Relaxed crystal structures

LiZn3 (P63/mmc), relaxed in r2SCAN:
{"group": "P6_3/mmc", "cell": {"a": 5.429, "c": 4.32}, "sites": [["Li", "2c", "1/3", "2/3", 0.25], ["Zn", "6h", 0.8327, 0.6654, 0.25]]}

LiZn3 (P6/mmm), relaxed in r2SCAN:
{"group": "P6/mmm", "cell": {"a": 4.396, "c": 7.613}, "sites": [["Li", "2e", 0, 0, 0.1845], ["Zn", "2c", "1/3", "2/3", 0], ["Zn", "4h", "1/3", "2/3", 0.3379]]}

LiZn3 (P-3m1), relaxed in r2SCAN:
{"group": "P-3m1", "cell": {"a": 4.304, "c": 7.348}, "sites": [["Li", "2c", 0, 0, 0.2324], ["Zn", "2d", "1/3", "2/3", 0.078], ["Zn", "2d", "1/3", "2/3", 0.4167], ["Zn", "2d", "1/3", "2/3", 0.7467]]}

LiZn3 (R32), relaxed in r2SCAN:
{"group": "R32", "cell": {"a": 7.384, "c": 7.378}, "sites": [["Li", "6c", 0, 0, 0.2313], ["Zn", "9d", 0.3163, 0, 0], ["Zn", "9e", 0.695, 0, 0.5]]}

CaCuZn2 (Cmcm), relaxed in r2SCAN:
{"group": "Cmcm", "cell": {"a": 3.995, "b": 10.161, "c": 7.241}, "sites": [["Ca", "4c", 0, 0.0521, 0.25], ["Cu", "4c", 0, 0.7726, 0.25], ["Zn", "8f", 0, 0.3347, 0.0602]]}

YbCuZn2 (Cmcm), relaxed in r2SCAN:
{"group": "Cmcm", "cell": {"a": 4.113, "b": 9.523, "c": 7.02}, "sites": [["Yb", "4c", 0, 0.066, 0.25], ["Cu", "4c", 0, 0.7779, 0.25], ["Zn", "8f", 0, 0.3555, 0.0593]]}

SrCuZn2 (Cmcm), relaxed in r2SCAN:
{"group": "Cmcm", "cell": {"a": 4.05, "b": 11.056, "c": 7.399}, "sites": [["Sr", "4c", 0, 0.0416, 0.25], ["Cu", "4c", 0, 0.7677, 0.25], ["Zn", "8f", 0, 0.3166, 0.0642]]}

SrCuZn2 (R-3m), relaxed in PBEsol:
{"group": "R-3m", "cell": {"a": 4.24, "c": 16.225}, "sites": [["Cu", "3a", 0, 0, 0], ["Sr", "3b", 0, 0, 0.5], ["Zn", "6c", 0, 0, 0.3072]]}

BaCuZn2 (R-3m), relaxed in PBEsol:
{"group": "R-3m", "cell": {"a": 4.273, "c": 17.15}, "sites": [["Cu", "3a", 0, 0, 0], ["Ba", "3b", 0, 0, 0.5], ["Zn", "6c", 0, 0, 0.3095]]}

YCu2Zn (P63/mmc), relaxed in r2SCAN:
{"group": "P6_3/mmc", "cell": {"a": 4.249, "c": 8.698}, "sites": [["Zn", "2a", 0, 0, 0], ["Y", "2c", "1/3", "2/3", 0.25], ["Cu", "4f", "1/3", "2/3", 0.5724]]}

Cu2ZnAl (P-3m1), relaxed in PBEsol:
{"group": "P-3m1", "cell": {"a": 4.077, "c": 7.445}, "sites": [["Al", "2d", "1/3", "2/3", 0.0996], ["Cu", "2d", "1/3", "2/3", 0.769], ["Zn", "2c", 0, 0, 0.3243], ["Cu", "2d", "1/3", "2/3", 0.4318]]}

Cu2ZnAl (P3m1), relaxed in PBEsol:
{"group": "P3m1", "cell": {"a": 4.086, "c": 7.436}, "sites": [["Zn", "1b", "1/3", "2/3", 0.095], ["Cu", "1c", "2/3", "1/3", 0.2432], ["Al", "1a", 0, 0, 0.3178], ["Cu", "1b", "1/3", "2/3", 0.43], ["Al", "1c", "2/3", "1/3", 0.5771], ["Cu", "1a", 0, 0, 0.704], ["Zn", "1b", "1/3", "2/3", 0.7717], ["Cu", "1c", "2/3", "1/3", 0.9128]]}

Cu2ZnAl (P4/mmm), relaxed in r2SCAN:
{"group": "P4/mmm", "cell": {"a": 2.957, "c": 5.774}, "sites": [["Al", "1a", 0, 0, 0], ["Zn", "1b", 0, 0, 0.5], ["Cu", "2h", 0.5, 0.5, 0.2495]]}
